Relaxed point defects in SbInO4 (Cmmm)

Each is one defect in a periodic cell, named by the atoms that it adds and removes. Nearby atoms may have rearranged, and its site needn't be the most stable one. Unless it was free, the lattice is the bulk crystal's, which may come from another functional.

Sb in place of one O atom (In12O47Sb13, charge +2, atomic moments summing to 0.8 μB), loosely relaxed in r2SCAN+rVV10:
72
Lattice="6.6404 -6.9284 0 6.6404 6.9284 0 6.6404 0 9.554" pbc="T T T"
O 5.247 -3.451 0.079
O 11.24 0.047 0.182
O 9.992 2.187 1.545
O 6.844 5.59 1.466
In 6.863 -3.108 1.572
O 9.756 -2.341 1.588
O 3.264 -2.211 1.595
O 6.852 -1.099 1.598
In 9.475 -0.316 1.59
In 3.353 -0.03 1.584
O 6.507 1.333 1.592
Sb 11.885 1.481 1.641
O 3.4 2.138 1.593
In 6.621 3.496 1.571
O 11.055 0.17 2.9
O 11.873 3.321 3.07
O 8.002 -3.695 3.193
Sb 9.97 -3.561 3.203
O 11.89 -3.377 3.176
O 4.71 -0.154 3.177
Sb 6.579 0.126 3.228
O 7.989 3.395 3.184
Sb 9.888 3.547 3.236
O 15.44 0.003 3.27
O 8.478 0.239 3.281
Sb 13.543 -0.024 3.376
O 9.894 -2.182 4.689
O 6.667 -1.273 4.72
In 9.993 0.051 4.746
O 10.04 -4.738 4.817
In 13.259 -3.461 4.794
O 6.463 1.306 4.823
O 10.015 2.244 4.78
In 13.267 3.431 4.793
O 9.936 4.768 4.79
O 13.4 -1.308 4.869
In 3.435 0.018 4.876
O 13.314 1.274 4.991
Sb 9.96 -3.407 6.346
O 11.37 -0.138 6.316
Sb 6.671 -0.034 6.323
O 8.6 0.045 6.315
O 8.037 -3.459 6.358
O 11.887 -3.322 6.377
O 15.258 0.009 6.433
O 8.021 3.423 6.379
Sb 9.951 3.506 6.389
O 11.882 3.581 6.352
O 4.741 -0.158 6.453
Sb 13.316 -0.043 6.456
O 13.239 -5.713 7.876
O 10.052 -4.676 7.944
O 9.914 -2.141 7.944
In 10.006 0.025 7.893
O 10.04 2.178 7.916
In 13.266 3.425 7.931
O 13.378 5.583 7.88
In 13.25 -3.529 7.952
O 16.53 -2.199 8.031
O 13.319 -1.279 8.048
In 16.629 0.042 8.001
O 13.137 1.289 7.953
Sb 6.773 -0.171 9.432
O 14.653 -3.676 9.525
Sb 9.911 -3.379 9.491
O 11.33 -0.127 9.549
O 8.682 0.105 9.515
Sb 13.218 0.109 9.535
O 15.139 0.229 9.473
Sb 9.967 3.362 9.523
O 14.652 3.357 9.527
O 11.881 3.535 9.538

Sb in place of one O atom (In12O47Sb13, charge +4, atomic moments summing to 0.8 μB), loosely relaxed in r2SCAN+rVV10:
72
Lattice="6.6404 -6.9284 0 6.6404 6.9284 0 6.6404 0 9.554" pbc="T T T"
O 5.216 -3.477 0
Sb 3.272 -3.406 0
Sb 10.022 -3.314 -0.001
Sb 6.704 -0.083 -0.001
O 8.614 -0.132 -0.001
O 11.299 -0.132 0
O 4.733 0.003 0
Sb 1.369 1.186 0.001
O 5.382 3.88 -0.001
O 3.316 2.198 1.454
O 6.774 -5.607 1.56
In 6.499 -3.393 1.645
O 3.332 -2.164 1.596
O 9.945 -2.175 1.593
O 6.6 -1.285 1.604
In 9.975 0.083 1.609
O 6.698 1.188 1.563
O 9.814 2.253 1.555
In 3.581 -0.06 1.69
In 6.707 3.239 1.699
O 13.159 -1.467 1.912
O 7.994 -3.44 3.133
O 15.298 0.007 3.09
O 11.85 -3.645 3.167
Sb 9.922 -3.474 3.191
O 8.634 -0.076 3.174
Sb 6.726 -0.029 3.231
Sb 13.346 0.047 3.208
O 11.412 0.207 3.152
O 11.841 3.408 3.219
O 8.02 3.505 3.242
Sb 9.926 3.468 3.221
O 4.806 0.056 3.282
O 10.001 -2.185 4.747
O 9.872 -4.734 4.764
In 13.246 -3.451 4.783
O 6.676 -1.263 4.801
O 13.317 -1.264 4.753
In 3.356 0.016 4.801
In 9.998 0.017 4.751
O 6.802 1.282 4.765
O 13.441 1.281 4.786
O 9.874 2.193 4.786
In 13.246 3.478 4.77
O 9.998 4.743 4.806
Sb 9.924 -3.461 6.33
O 11.84 -3.529 6.334
O 8.018 -3.425 6.31
Sb 6.705 0.049 6.344
Sb 13.366 -0.028 6.322
O 11.448 0.058 6.27
O 15.275 -0.076 6.38
O 4.772 0.213 6.4
O 11.847 3.282 6.386
O 7.992 3.482 6.42
Sb 9.92 3.453 6.36
O 8.658 0.015 6.464
O 13.158 5.463 7.639
In 13.137 -3.394 7.908
O 13.24 -1.285 7.948
In 10.224 -0.063 7.863
In 16.617 0.086 7.945
In 13.345 3.24 7.853
O 13.414 -5.608 7.996
O 9.974 -2.166 7.955
O 16.583 -2.176 7.958
O 13.338 1.188 7.99
O 16.452 2.254 7.998
O 9.957 2.196 8.101
O 14.63 -3.707 9.552
O 14.564 3.761 9.553
Sb 12.894 5.778 9.553

Sb in place of one In atom (In11O48Sb13, charge +2), loosely relaxed in r2SCAN+rVV10:
72
Lattice="6.6404 -6.9284 0 6.6404 6.9284 0 6.6404 0 9.554" pbc="T T T"
O 8.031 -3.512 0.007
O 5.252 -3.419 0.006
Sb 6.656 0 0.009
O 8.584 0.005 0.011
O 11.34 -0.003 0.012
Sb 13.268 -0.001 0.011
O 5.252 3.418 0.006
O 8.031 3.509 0.007
O 2.014 0 0.101
O 4.629 -0.002 0.102
O 6.666 -5.665 1.591
In 6.64 -3.465 1.591
O 9.96 -2.28 1.592
O 3.32 -2.048 1.59
O 6.618 -1.264 1.59
Sb 3.32 -0.001 1.593
In 9.96 -0.001 1.591
O 6.612 1.263 1.591
O 3.322 2.046 1.59
O 9.961 2.279 1.592
In 6.64 3.463 1.591
O 6.668 5.663 1.592
O 4.63 -0.004 3.081
O 15.293 0.002 3.082
O 8.03 -3.513 3.175
Sb 9.96 -3.489 3.211
O 11.891 -3.511 3.176
Sb 6.655 -0.001 3.173
O 8.583 0.001 3.17
O 11.339 0.001 3.169
Sb 13.268 -0.001 3.172
O 8.03 3.51 3.175
Sb 9.96 3.487 3.211
O 11.891 3.512 3.176
O 6.588 -1.259 4.746
O 13.334 -1.259 4.745
O 6.586 1.257 4.746
O 13.334 1.257 4.746
O 9.962 -4.759 4.785
In 6.64 -3.465 4.773
O 9.961 -2.208 4.772
In 9.962 -0.001 4.76
In 16.603 -0.001 4.812
O 9.962 2.206 4.772
In 6.641 3.463 4.772
O 9.96 4.758 4.785
O 8.572 0 6.348
O 11.352 -0.003 6.348
O 8.023 -3.465 6.367
Sb 9.962 -3.465 6.369
O 11.901 -3.465 6.369
O 4.712 -0.002 6.388
Sb 6.642 -0.001 6.367
Sb 13.282 -0.002 6.367
O 15.212 -0.003 6.387
O 8.023 3.462 6.367
Sb 9.962 3.464 6.368
O 11.901 3.465 6.369
In 9.962 -0.001 7.924
O 13.336 -5.673 7.99
In 13.283 -3.466 7.963
O 9.962 -2.171 7.952
O 16.601 -2.208 7.965
O 13.23 -1.258 7.99
In 16.603 -0.001 7.974
O 13.227 1.257 7.989
O 9.963 2.169 7.951
O 16.603 2.206 7.964
In 13.283 3.464 7.963
O 13.337 5.671 7.99
Sb 9.962 -3.441 9.527
Sb 9.962 3.438 9.527

In in place of one O atom (In13O47Sb12, charge +1), loosely relaxed in r2SCAN+rVV10:
72
Lattice="6.6404 -6.9284 0 6.6404 6.9284 0 6.6404 0 9.554" pbc="T T T"
O 8.029 -3.593 0
O 5.243 -3.466 0.001
Sb 3.3 -3.443 0.001
Sb 10.012 -3.28 0.001
In 1.455 1.123 0.001
O 7.976 3.594 -0.001
O 3.394 2.272 1.495
In 6.564 -3.461 1.634
O 3.323 -2.195 1.594
O 9.964 -2.138 1.624
O 6.675 -1.307 1.61
In 3.454 -0.045 1.587
In 9.983 0.069 1.636
O 6.698 1.213 1.556
O 9.895 2.228 1.574
O 6.743 -5.623 1.68
In 6.676 3.305 1.681
O 13.002 -1.483 2.005
O 15.261 -0.058 3.134
O 11.881 -3.68 3.215
Sb 9.96 -3.469 3.189
O 8.03 -3.434 3.158
O 4.75 0.032 3.182
Sb 6.683 -0.018 3.196
O 8.605 -0.031 3.189
Sb 13.298 0.038 3.216
O 11.35 0.224 3.23
O 8.04 3.474 3.223
Sb 9.952 3.463 3.213
O 11.869 3.467 3.214
O 6.747 1.279 4.742
O 9.889 -4.73 4.764
In 6.645 -3.442 4.768
In 13.284 -3.442 4.786
O 10.011 -2.19 4.755
O 6.633 -1.26 4.753
O 13.274 -1.262 4.8
In 3.328 0.009 4.757
In 9.967 0.01 4.794
O 13.388 1.279 4.809
O 9.89 2.197 4.785
O 10.004 4.738 4.803
O 8.043 -3.455 6.329
Sb 9.954 -3.47 6.341
O 11.871 -3.477 6.342
Sb 6.658 0.04 6.336
O 4.71 0.226 6.322
O 11.88 3.243 6.339
O 8.622 -0.045 6.42
O 11.391 0.034 6.368
Sb 13.324 -0.017 6.355
O 15.245 -0.03 6.361
O 8.029 3.484 6.396
Sb 9.96 3.454 6.364
O 13.009 5.444 7.54
In 13.205 -3.46 7.922
O 16.602 -2.141 7.929
O 13.318 -1.308 7.94
In 16.622 0.067 7.913
O 6.742 1.303 7.879
In 13.318 3.302 7.871
O 9.969 -2.198 7.959
In 10.097 -0.047 7.964
O 13.34 1.212 7.995
O 16.535 2.227 7.981
O 10.032 2.266 8.062
O 11.45 -0.073 9.552
Sb 13.371 -0.093 9.552
O 15.273 -0.089 9.553
O 17.893 -0.115 9.551
O 12.015 3.898 9.551
Sb 12.951 5.936 9.55

In in place of one O atom (In13O47Sb12, charge +3), loosely relaxed in r2SCAN+rVV10:
72
Lattice="6.6404 -6.9284 0 6.6404 6.9284 0 6.6404 0 9.554" pbc="T T T"
O 1.965 0.056 0.007
O 5.294 3.615 0.006
O 5.317 -3.548 0.132
O 11.351 0.056 0.111
In 7.223 -2.962 1.591
O 9.663 -2.298 1.589
O 3.307 -2.208 1.591
O 6.588 -1.105 1.59
In 9.762 -0.19 1.59
In 3.356 -0.016 1.591
O 6.61 1.327 1.591
In 12.086 1.771 1.593
O 3.477 2.174 1.591
O 9.995 2.158 1.591
In 6.673 3.47 1.589
O 6.721 5.664 1.592
O 11.959 3.386 3.049
O 11.354 0.058 3.07
O 8.082 -3.745 3.24
Sb 10.036 -3.551 3.225
O 11.936 -3.313 3.173
O 4.681 0.022 3.2
O 8.535 0.046 3.211
Sb 6.596 0.102 3.217
O 15.244 0.058 3.175
O 8.033 3.427 3.191
Sb 9.95 3.509 3.211
Sb 13.346 -0.153 3.295
O 9.929 -2.208 4.736
O 6.648 -1.283 4.707
O 10.1 -4.753 4.821
O 13.334 -1.352 4.814
In 9.97 0.012 4.764
In 16.607 0.01 4.812
O 13.237 1.189 4.815
O 6.584 1.279 4.812
O 10.043 2.217 4.758
In 6.658 3.416 4.802
In 13.281 3.405 4.773
O 9.967 4.754 4.757
Sb 6.639 -0.06 6.332
O 11.348 -0.122 6.342
O 8.571 -0.005 6.343
O 11.918 3.557 6.345
O 8.056 -3.507 6.352
Sb 9.987 -3.44 6.37
O 11.92 -3.383 6.39
O 4.708 -0.12 6.393
Sb 13.279 -0.06 6.407
O 15.212 -0.011 6.392
O 8.056 3.412 6.382
Sb 9.985 3.489 6.366
O 13.237 -5.736 7.921
In 9.964 0.008 7.923
O 13.226 1.282 7.923
O 10.103 2.174 7.912
In 13.299 3.42 7.932
O 13.338 5.58 7.925
In 13.281 -3.521 7.963
O 9.982 -2.175 7.978
O 16.553 -2.212 8.001
O 13.286 -1.283 8.03
In 16.612 0.009 7.971
O 16.676 2.215 7.977
Sb 6.705 -0.146 9.443
O 14.721 -3.754 9.498
Sb 9.95 -3.421 9.525
O 11.322 0.023 9.534
O 15.174 0.047 9.524
Sb 13.236 0.105 9.519
Sb 10.035 3.375 9.509
O 14.674 3.431 9.543

In in place of one O atom (In13O47Sb12, charge +5), loosely relaxed in r2SCAN+rVV10:
72
Lattice="6.6404 -6.9284 0 6.6404 6.9284 0 6.6404 0 9.554" pbc="T T T"
O 1.945 0.068 0.016
O 5.298 3.701 0.008
O 5.33 -3.613 0.166
O 11.486 0.191 0.177
In 7.224 -2.968 1.59
O 9.647 -2.305 1.589
O 3.374 -2.174 1.589
O 6.539 -1.128 1.589
In 9.748 -0.233 1.59
In 3.371 0.012 1.59
O 6.678 1.315 1.591
In 11.855 1.786 1.597
O 3.531 2.188 1.592
O 9.823 2.196 1.593
In 6.648 3.444 1.591
O 6.705 5.792 1.588
O 11.485 0.185 3.006
O 11.969 3.322 3.02
O 8.079 -3.818 3.211
Sb 10.038 -3.55 3.228
O 11.939 -3.226 3.175
O 8.555 -0.005 3.216
O 4.683 0.082 3.203
Sb 6.6 0.074 3.199
O 15.226 0.062 3.164
Sb 9.91 3.562 3.215
O 7.989 3.661 3.196
Sb 13.385 -0.306 3.405
O 9.936 -2.192 4.73
O 6.619 -1.311 4.673
O 9.972 2.236 4.715
In 9.975 -6.891 4.814
O 10.113 -4.74 4.818
In 9.968 0.04 4.772
O 13.274 1.12 4.803
O 6.635 1.259 4.779
In 6.639 3.356 4.824
In 13.3 3.362 4.757
O 10.028 4.779 4.764
O 13.291 -1.433 4.933
O 8.06 -3.522 6.344
Sb 6.643 -0.077 6.278
O 11.354 -0.067 6.335
O 8.572 -0.049 6.345
O 11.917 3.464 6.312
O 11.917 -3.464 6.426
Sb 9.986 -3.431 6.371
O 4.713 -0.076 6.399
O 15.213 -0.042 6.389
O 8.061 3.404 6.392
Sb 9.987 3.498 6.366
Sb 13.283 -0.073 6.457
O 13.292 5.496 7.806
In 9.975 0.034 7.92
O 6.632 1.121 7.927
O 10.112 2.187 7.916
In 13.28 3.358 7.914
In 13.301 -3.567 7.98
O 10.028 -2.151 7.975
O 16.573 -2.193 8.007
In 16.609 0.035 7.962
O 13.276 1.262 7.956
O 16.613 2.233 8.018
O 13.26 -1.309 8.061
Sb 13.384 6.63 9.329
O 14.72 -3.822 9.524
Sb 9.912 -3.371 9.521
O 15.196 -0.002 9.518
O 11.323 0.086 9.532
Sb 13.241 0.077 9.535
Sb 10.038 3.375 9.508
O 14.631 3.65 9.541

In in place of one O atom (In13O47Sb12, charge +2, atomic moments summing to 0.8 μB), loosely relaxed in r2SCAN+rVV10:
72
Lattice="6.6404 -6.9284 0 6.6404 6.9284 0 6.6404 0 9.554" pbc="T T T"
O 8.02 -3.569 0.002
O 5.234 -3.465 0.002
Sb 3.293 -3.435 0.001
Sb 10.012 -3.273 0.002
In 1.443 1.183 0.001
O 7.963 3.667 -0.001
O 6.693 1.2 1.55
O 3.355 2.237 1.465
In 6.545 -3.451 1.638
O 3.325 -2.191 1.598
O 9.969 -2.15 1.627
O 6.64 -1.303 1.611
In 3.492 -0.062 1.628
In 9.983 0.069 1.623
O 9.867 2.23 1.566
O 6.732 -5.62 1.665
In 6.68 3.28 1.674
O 13.108 -1.463 1.936
O 15.278 -0.033 3.124
O 11.868 -3.651 3.187
Sb 9.943 -3.479 3.191
O 8.017 -3.441 3.156
O 4.767 0.042 3.216
Sb 6.694 -0.023 3.206
O 8.611 -0.042 3.18
Sb 13.316 0.06 3.211
O 11.368 0.181 3.204
O 8.029 3.475 3.222
Sb 9.94 3.457 3.217
O 11.858 3.454 3.22
O 6.753 1.286 4.742
O 9.892 -4.741 4.766
In 6.629 -3.439 4.774
In 13.269 -3.439 4.78
O 9.998 -2.198 4.754
O 6.65 -1.256 4.778
O 13.291 -1.258 4.774
In 3.336 -0.002 4.775
In 9.977 -0.001 4.774
O 13.396 1.285 4.807
O 9.892 2.186 4.785
O 9.992 4.73 4.805
O 8.03 -3.455 6.332
Sb 9.941 -3.475 6.338
O 11.859 -3.489 6.337
O 11.408 0.042 6.333
Sb 13.335 -0.022 6.344
Sb 6.674 0.062 6.339
O 4.726 0.184 6.346
O 8.637 -0.021 6.427
O 15.251 -0.043 6.37
O 11.866 3.27 6.367
Sb 9.942 3.445 6.364
O 8.016 3.478 6.399
O 13.105 5.465 7.61
O 13.372 -5.623 7.892
In 13.186 -3.451 7.92
O 16.607 -2.154 7.928
O 13.282 -1.304 7.938
In 10.133 -0.065 7.919
In 16.622 0.067 7.926
In 13.32 3.278 7.878
O 9.97 -2.194 7.955
O 13.333 1.199 8
O 16.507 2.228 7.99
O 9.991 2.233 8.094
Sb 12.977 5.931 9.55
O 11.408 -0.056 9.55
Sb 13.356 -0.102 9.552
O 15.268 -0.121 9.553
O 17.933 -0.116 9.552
O 12.022 3.923 9.553

In in place of one O atom (In13O47Sb12, charge +4, atomic moments summing to 0.7 μB), loosely relaxed in r2SCAN+rVV10:
72
Lattice="6.6404 -6.9284 0 6.6404 6.9284 0 6.6404 0 9.554" pbc="T T T"
O 1.956 0.081 0.01
O 5.293 3.676 0.007
O 5.319 -3.574 0.147
O 11.413 0.118 0.148
In 7.22 -2.977 1.591
O 9.644 -2.299 1.59
O 3.316 -2.196 1.591
O 6.597 -1.114 1.59
In 9.745 -0.208 1.591
In 3.363 -0.005 1.59
O 6.616 1.321 1.591
In 11.98 1.771 1.593
O 3.512 2.182 1.591
O 9.922 2.169 1.591
In 6.654 3.461 1.591
O 6.725 5.727 1.591
O 11.415 0.118 3.034
O 11.961 3.36 3.034
O 8.08 -3.79 3.228
Sb 10.035 -3.549 3.227
O 11.934 -3.252 3.175
O 4.683 0.016 3.2
Sb 6.598 0.091 3.208
O 8.545 0.056 3.217
O 15.237 0.08 3.17
O 8.011 3.492 3.192
Sb 9.931 3.526 3.211
Sb 13.366 -0.216 3.354
O 9.915 -2.198 4.73
O 6.655 -1.296 4.688
O 10.03 2.225 4.745
In 9.976 -6.906 4.814
O 10.123 -4.746 4.819
In 9.973 0.027 4.767
O 13.237 1.161 4.813
O 6.581 1.269 4.799
In 6.647 3.387 4.813
In 13.285 3.391 4.764
O 9.973 4.764 4.758
O 13.348 -1.39 4.866
O 8.056 -3.533 6.345
Sb 6.644 -0.071 6.304
O 11.355 -0.128 6.335
O 8.575 0.002 6.344
O 11.916 3.545 6.331
Sb 9.983 -3.433 6.369
O 11.917 -3.389 6.406
O 4.714 -0.13 6.4
Sb 13.286 -0.071 6.432
O 15.216 -0.001 6.391
O 8.056 3.391 6.39
Sb 9.983 3.496 6.367
O 13.236 -5.767 7.923
In 9.975 0.021 7.92
O 13.225 1.27 7.936
O 10.125 2.181 7.915
In 13.288 3.389 7.923
O 13.35 5.54 7.871
In 13.286 -3.539 7.973
O 9.979 -2.165 7.978
O 16.547 -2.2 8.007
O 13.295 -1.296 8.047
In 16.613 0.023 7.968
O 16.665 2.223 7.99
Sb 6.725 -0.213 9.383
O 14.72 -3.796 9.509
Sb 9.93 -3.403 9.523
O 11.323 0.019 9.534
Sb 13.239 0.093 9.527
O 15.186 0.056 9.518
Sb 10.035 3.377 9.509
O 14.651 3.494 9.544

In in place of one Sb atom (In25O96Sb23, charge -2), relaxed in r2SCAN+rVV10:
144
Lattice="-13.2808 0 0 -6.6404 -6.9284 9.554 -6.6404 6.9284 9.554" pbc="T T T"
O -11.238 0.001 0
O -8.551 0.001 0
Sb -6.64 0.001 0
In -9.982 0 1.594
In -3.3 0.001 1.594
O -15.236 0.002 3.225
Sb -13.281 0.001 3.189
O -11.325 0.001 3.226
O -8.575 0.001 3.18
Sb -6.64 0.001 3.182
O -4.705 0 3.18
In -13.281 -3.455 4.773
O -16.588 -2.197 4.77
O -9.972 -2.197 4.77
O -13.281 -1.269 4.815
O -6.641 -1.265 4.778
In -9.957 0.001 4.78
In -3.324 0 4.78
O -13.28 1.271 4.815
O -6.64 1.266 4.778
O -16.59 2.198 4.77
O -9.973 2.198 4.77
In -13.281 3.457 4.773
Sb -16.6 -3.452 6.369
O -14.663 -3.459 6.367
O -11.899 -3.457 6.367
Sb -9.962 -3.452 6.369
O -8.033 -3.392 6.358
O -5.248 -3.391 6.357
O -15.221 0.001 6.384
Sb -13.281 0.001 6.374
O -11.34 -0.001 6.384
O -8.578 0.002 6.371
Sb -6.64 0.001 6.373
O -4.703 0 6.37
O -8.033 3.392 6.358
O -5.248 3.393 6.358
Sb -16.6 3.453 6.368
O -14.663 3.458 6.367
O -11.899 3.46 6.367
Sb -9.962 3.453 6.369
O -6.641 -5.6 7.792
O -6.64 5.602 7.791
O -13.28 -5.653 7.95
O -13.281 5.655 7.95
O -16.594 -4.713 7.951
O -9.968 -4.713 7.951
In -13.281 -3.47 7.96
In -6.64 -3.502 7.951
O -16.588 -2.186 7.967
O -9.972 -2.186 7.967
O -13.281 -1.269 7.97
O -6.641 -1.27 7.963
In -16.603 0.001 7.964
In -9.958 0.001 7.964
O -13.28 1.27 7.97
O -6.639 1.271 7.964
O -16.59 2.187 7.967
O -9.973 2.187 7.967
In -13.281 3.471 7.96
In -6.64 3.504 7.951
O -16.593 4.714 7.951
O -9.968 4.714 7.95
O -11.371 -6.927 9.554
In -6.64 -6.927 9.554
Sb -16.605 -3.467 9.554
O -14.664 -3.462 9.554
O -11.898 -3.46 9.554
Sb -9.957 -3.467 9.554
O -18.538 -3.439 9.554
O -8.023 -3.441 9.554
O -17.984 -0.001 9.554
O -15.216 0.002 9.554
Sb -13.281 0.001 9.554
O -11.345 -0.001 9.554
O -8.578 0.001 9.554
Sb -6.64 0.001 9.554
O -18.539 3.442 9.554
O -8.023 3.44 9.554
Sb -16.605 3.468 9.554
O -14.664 3.461 9.554
O -11.898 3.463 9.554
Sb -9.957 3.469 9.554
O -8.683 6.921 9.554
In -13.281 -3.47 11.148
O -16.588 -2.186 11.141
O -9.972 -2.186 11.141
O -19.922 -1.27 11.144
O -13.282 -1.269 11.138
In -16.603 0 11.144
In -9.958 0.001 11.144
O -19.92 1.271 11.144
O -13.28 1.27 11.138
O -16.59 2.187 11.141
O -9.973 2.187 11.141
In -13.281 3.471 11.148
O -13.28 -5.653 11.158
O -16.594 -4.713 11.157
O -9.968 -4.713 11.157
In -19.921 -3.502 11.157
In -19.921 3.504 11.157
O -16.593 4.714 11.157
O -9.968 4.714 11.158
O -13.281 5.655 11.158
O -19.921 -5.6 11.316
O -19.92 5.602 11.317
Sb -16.6 -3.452 12.739
O -14.663 -3.459 12.741
O -11.899 -3.457 12.74
Sb -9.962 -3.452 12.74
O -21.859 0.002 12.737
Sb -19.921 0.001 12.735
O -17.984 0 12.737
O -15.221 0.002 12.724
Sb -13.281 0.001 12.734
O -11.34 0 12.724
Sb -16.6 3.453 12.739
O -14.663 3.458 12.741
O -11.899 3.46 12.741
Sb -9.962 3.453 12.739
O -21.314 -3.392 12.75
O -18.529 -3.391 12.75
O -21.314 3.392 12.75
O -18.529 3.393 12.75
In -13.281 -3.455 14.335
O -16.588 -2.197 14.338
O -9.972 -2.197 14.338
O -19.922 -1.265 14.33
O -13.281 -1.269 14.293
In -23.238 0.001 14.328
In -16.605 0 14.328
O -19.92 1.266 14.33
O -13.28 1.271 14.293
O -16.59 2.198 14.338
O -9.973 2.198 14.338
In -13.281 3.457 14.335
O -21.856 0.001 15.928
Sb -19.921 0.001 15.926
O -17.986 0 15.928
O -15.236 0.002 15.882
Sb -13.281 0.001 15.918
O -11.325 0.001 15.883
In -23.262 0.001 17.514
In -16.58 0.001 17.514
